Computed properties of CsGaRe2O6 (P4/mmm)

The formula and the starting structure were drawn at random, so another structure may well be more stable.

Method
PBEsol: plane-wave DFT (Quantum ESPRESSO), gave the structure
MACE-MPA-0: machine-learned potential, relaxed for itself

Computing times, on virtual CPUs of a shared server
Method | k-points | One run
PBEsol (Quantum ESPRESSO) | 6×6×9 | 4.1 min on 8 CPUs
MACE-MPA-0 | n/a | under 1 s on 1 CPU
One run is the wall time to compute the 10-atom cell from scratch, at fixed geometry with those k-points, plus any analysis of its bands, orbitals and charges, which differs between methods.

The density of states is a broadened average over interpolated bands, and can be 20% or more from the value at the Fermi level itself. PBEsol often misses the gap of magnetic compounds like this one. The spins were started parallel, and another order may lie lower. The k-mesh alone can make changes of about 3% in the density of states, so its trend here is hardly resolved. A review of the runs doubts the spin moment per atom from PBEsol (Quantum ESPRESSO), as the run may have ended in a false, metastable or unconverged electronic or spin state.

Properties
Property | Method and value
Formation energy (eV/atom) | PBEsol gives −1.368, MACE-MPA-0 gives −1.411
Spin moment per atom (μB) | PBEsol gives 0.01
Volume per atom (Å³) | PBEsol gives 13.21, MACE-MPA-0 gives 13.81
Bulk modulus (GPa) | MACE-MPA-0 gives 148
Density of states at E_F (states/eV per atom) | PBEsol gives 0.57

It has no band gap in PBEsol, and the states at the Fermi level are mainly Re d.

Stability
At 0 K, MACE-MPA-0 finds no imaginary vibration in a supercell of 80 atoms.

Structure
The crystal is tetragonal (P4/mmm). Its primitive cell in JSON:
{"lattice_angstrom": [[5.9164, 0.0, 0.0], [0.0, 0.0, -5.9164], [0.0, 3.7743, 0.0]], "species": ["O", "O", "O", "O", "O", "O", "Ga", "Cs", "Re", "Re"], "fractional": [[0.5, 0.0, 0.5], [0.7766, 0.2234, 0.0], [0.2234, 0.2234, 0.0], [0.0, 0.5, 0.5], [0.7766, 0.7766, 0.0], [0.2234, 0.7766, 0.0], [0.0, 0.0, 0.0], [0.5, 0.5, 0.5], [0.5, 0.0, 0.0], [0.0, 0.5, 0.0]]}